Tetragonal AuPbSeF from first principles

AuPbSeF was built from AgPbSeF (P4/nmm; itself a constructed crystal) by replacing Ag by Au.

How was it computed?
We optimised the atoms and lattice with plane-wave PBEsol in GPAW, keeping the symmetry. We then ran the hybrid HSE06 (VASP) on the result. For comparison we relaxed it with the machine-learned potential PET-MAD-S 1.6.

Computing times, on virtual CPUs of a shared Intel Xeon server
Method | k-points | One run
PBEsol (GPAW) | 6×6×3 | 1.7 min on 2 CPUs
r2SCAN (VASP) | 6×6×3 | not given
HSE06 (VASP) | 4×4×2 | not given
PET-MAD-S 1.6 | n/a | under 1 s on 1 CPU
One run is the wall time to compute the 8-atom cell from scratch, at fixed geometry with those k-points, plus any analysis of its bands, orbitals and charges, which differs between methods. Semilocal runs correct the energies, forces and stresses of HSE06 (VASP) for a coarse k-mesh, and a single run's time leaves them out.

A machine-learned potential finds that this structure, once disturbed, distorts and gains at least 98 meV per atom. Spin-orbit coupling is left out of the properties listed below, though the crystal holds Pb. The HSE06 k-mesh is coarse, which can put its gap about 0.05 eV off.

Where are the atoms?
The crystal is tetragonal (P4/nmm). Its primitive cell in JSON:
{"lattice_angstrom": [[-4.0402, 0.0, 0.0], [0.0, -4.0402, 0.0], [0.0, 0.0, 9.5182]], "species": ["F", "F", "Se", "Se", "Au", "Au", "Pb", "Pb"], "fractional": [[0.0, 0.0, 0.5], [0.5, 0.5, 0.5], [0.5, 0.0, 0.7971], [0.0, 0.5, 0.2029], [0.0, 0.0, 0.0], [0.5, 0.5, 0.0], [0.5, 0.0, 0.3391], [0.0, 0.5, 0.6609]]}

What does the calculation predict?
Property | PBEsol | HSE06 | PET-MAD-S 1.6
Band gap (eV) | 0.45 | 1.20 | n/a
Formation energy (eV/atom) | −0.904 | n/a | −1.037
Volume per atom (Å³) | 19.42 | n/a | 20.48
Bulk modulus (GPa) | 74 | n/a | n/a
Harmonic-mean electron mass (m_e) | 0.308 | 0.362 | n/a

In PBEsol the gap is indirect; the valence edge is mainly Se p and Au d.

What is known of its stability?
At 0 K, PBEsol finds it unstable, with imaginary vibration at the zone centre (down to 70i cm⁻¹).